Relaxed structures: Pm-3m VTc(110) on R-3c InF3(10-14)

3 cells of VTc(110) on 1 of InF3(10-14), with [1-11] along [1-210]; the film is strained by +4.3% and −2.3% in the plane and −0.4% along its normal. The learned potential PET-MAD placed the film on the substrate, for up to three pairs of terminations. DFT then relaxed up to 6 Å on each side of the interface, with the rest of the substrate held and the rest of the film rigid, and the same atoms of each slab alone.

The interface (42 F, 14 In, 18 Tc and 18 V atoms), relaxed in r2SCAN+rVV10:
92
Lattice="5.0827 0 0 0 7.6715 0 0 0 44.8" pbc="T T F"
F 1.116 3.408 6.691
F 3.954 7.295 6.729
In 0.065 2.79 8.196
In 5.019 6.635 8.206
F 0.828 0.858 8.325
F 4.273 4.696 8.3
F 3.441 2.084 9.114
F 1.65 5.92 9.113
F 0.933 3.143 10.05
F 4.158 6.971 10.065
F 1.75 0.426 11.042
In 2.567 2.33 11.018
F 3.331 4.262 11.036
In 2.513 6.166 11.021
F 4.245 1.588 11.963
F 0.838 5.421 11.963
F 1.673 2.641 12.876
F 3.409 6.476 12.876
In 0 1.873 13.844
F 4.277 3.791 13.844
In 0 5.709 13.844
F 0.805 7.627 13.844
F 3.409 1.105 14.812
F 1.673 4.941 14.812
F 0.868 2.172 15.711
F 4.215 6.008 15.711
In 2.541 1.405 16.679
F 3.347 3.323 16.679
In 2.541 5.24 16.679
F 1.736 7.158 16.679
F 4.215 0.637 17.647
F 0.868 4.473 17.647
F 1.673 1.704 18.546
F 3.409 5.54 18.546
In 0 0.936 19.514
F 4.277 2.854 19.514
In 0 4.772 19.514
F 0.805 6.69 19.514
F 3.409 0.169 20.482
F 1.673 4.004 20.482
F 0.838 1.166 21.398
F 4.235 5.09 21.384
F 3.244 2.444 22.069
In 2.548 4.365 22.337
In 2.589 0.506 22.352
F 1.743 6.264 22.368
F 0.916 3.69 23.44
F 4.106 7.188 23.426
F 1.575 0.824 24.128
F 3.37 4.597 24.255
F 4.07 1.928 24.368
In 4.965 0.193 25.194
In 4.954 3.629 25.214
F 0.529 5.721 25.609
F 2.599 7.045 26.19
F 2.504 2.135 26.455
V 0.315 5.565 27.612
V 1.997 0.509 27.658
Tc 1.066 3.084 27.752
V 3.73 3.095 27.794
Tc 3.005 5.621 27.802
Tc 4.742 0.483 27.893
V 0.37 1.792 29.84
Tc 2.881 1.775 29.82
V 2.028 4.357 29.801
Tc 1.202 6.858 29.827
V 3.717 6.859 29.823
Tc 4.584 4.328 29.85
V 2.045 0.493 31.934
Tc 4.585 0.496 31.941
Tc 1.202 3.053 31.944
V 3.736 3.057 31.94
V 0.343 5.612 31.935
Tc 2.888 5.605 31.947
V 0.346 1.77 34.039
Tc 2.889 1.768 34.046
V 2.041 4.327 34.039
Tc 4.583 4.326 34.046
Tc 1.195 6.883 34.046
V 3.735 6.884 34.039
Tc 4.583 0.491 36.129
Tc 1.195 3.048 36.129
Tc 2.889 5.605 36.129
V 2.043 0.495 36.158
V 3.738 3.052 36.158
V 0.349 5.61 36.158
Tc 2.89 1.767 38.142
Tc 4.584 4.324 38.142
Tc 1.196 6.881 38.142
V 0.346 1.769 38.158
V 2.041 4.327 38.158
V 3.735 6.884 38.158

The strained slab of Pm-3m VTc(110) alone (18 Tc and 18 V atoms), relaxed in r2SCAN+rVV10:
36
Lattice="5.0827 0 0 0 7.6715 0 0 0 24" pbc="T T F"
V 2.036 0.504 6.828
Tc 4.58 0.502 6.814
Tc 1.19 3.059 6.814
V 3.731 3.062 6.828
V 0.342 5.619 6.828
Tc 2.885 5.616 6.814
V 0.343 1.782 8.813
Tc 2.884 1.782 8.834
V 2.037 4.34 8.813
Tc 4.579 4.339 8.834
Tc 1.19 6.896 8.834
V 3.732 6.897 8.813
V 2.037 0.504 10.949
Tc 4.579 0.503 10.942
Tc 1.19 3.06 10.942
V 3.732 3.061 10.95
V 0.343 5.618 10.95
Tc 2.884 5.617 10.942
V 0.342 1.782 13.04
Tc 2.884 1.781 13.047
V 2.036 4.34 13.04
Tc 4.579 4.338 13.047
Tc 1.19 6.895 13.047
V 3.73 6.897 13.04
Tc 4.579 0.504 15.13
Tc 1.19 3.061 15.13
Tc 2.884 5.618 15.13
V 2.039 0.508 15.159
V 3.733 3.065 15.159
V 0.344 5.622 15.159
Tc 2.886 1.779 17.143
Tc 4.58 4.337 17.143
Tc 1.192 6.894 17.143
V 0.342 1.782 17.159
V 2.036 4.339 17.159
V 3.73 6.896 17.159
